Relaxed crystal structures

LuNi2Be3 (P6/mmm), relaxed in r2SCAN:
{"group": "P6/mmm", "cell": {"a": 4.748, "c": 3.596}, "sites": [["Lu", "1a", 0, 0, 0], ["Ni", "2c", "1/3", "2/3", 0], ["Be", "3g", 0.5, 0, 0.5]]}

Lu2Ni8Be9 (R-3m), relaxed in r2SCAN:
{"group": "R-3m", "cell": {"a": 7.981, "c": 10.908}, "sites": [["Lu", "6c", 0, 0, 0.3488], ["Ni", "6c", 0, 0, 0.1013], ["Be", "9d", 0.5, 0, 0.5], ["Be", "18f", 0.2797, 0, 0], ["Ni", "18h", 0.5061, 0.4939, 0.1451]]}

Lu2Ni8Be9 (R-3m), relaxed in r2SCAN:
{"group": "R-3m", "cell": {"a": 7.83, "c": 11.338}, "sites": [["Lu", "6c", 0, 0, 0.3404], ["Ni", "6c", 0, 0, 0.1016], ["Be", "9d", 0.5, 0, 0.5], ["Ni", "18f", 0.3131, 0, 0], ["Be", "18h", 0.5071, 0.4929, 0.1609]]}

LuCoNi2B2 (Cmmm), relaxed in r2SCAN:
{"group": "Cmmm", "cell": {"a": 4.842, "b": 8.474, "c": 3.095}, "sites": [["Lu", "2a", 0, 0, 0], ["Co", "2c", 0.5, 0, 0.5], ["Ni", "4f", 0.25, 0.25, 0.5], ["B", "4i", 0, 0.3382, 0]]}

LuFeNi2B2 (Cmmm), relaxed in r2SCAN:
{"group": "Cmmm", "cell": {"a": 4.844, "b": 8.692, "c": 3.029}, "sites": [["Lu", "2a", 0, 0, 0], ["Fe", "2c", 0.5, 0, 0.5], ["Ni", "4f", 0.25, 0.25, 0.5], ["B", "4i", 0, 0.3393, 0]]}

LuNi2IrB2 (Cmmm), relaxed in r2SCAN:
{"group": "Cmmm", "cell": {"a": 4.909, "b": 8.902, "c": 3.164}, "sites": [["Lu", "2a", 0, 0, 0], ["Ir", "2c", 0.5, 0, 0.5], ["Ni", "4f", 0.25, 0.25, 0.5], ["B", "4i", 0, 0.3238, 0]]}

LuCoNi2B2 (P6/mmm), relaxed in r2SCAN:
{"group": "P6/mmm", "cell": {"a": 8.427, "c": 3.097}, "sites": [["Lu", "1a", 0, 0, 0], ["Lu", "2c", "1/3", "2/3", 0], ["Co", "3g", 0.5, 0, 0.5], ["Ni", "6m", 0.166, 0.332, 0.5], ["B", "6j", 0.3374, 0, 0]]}
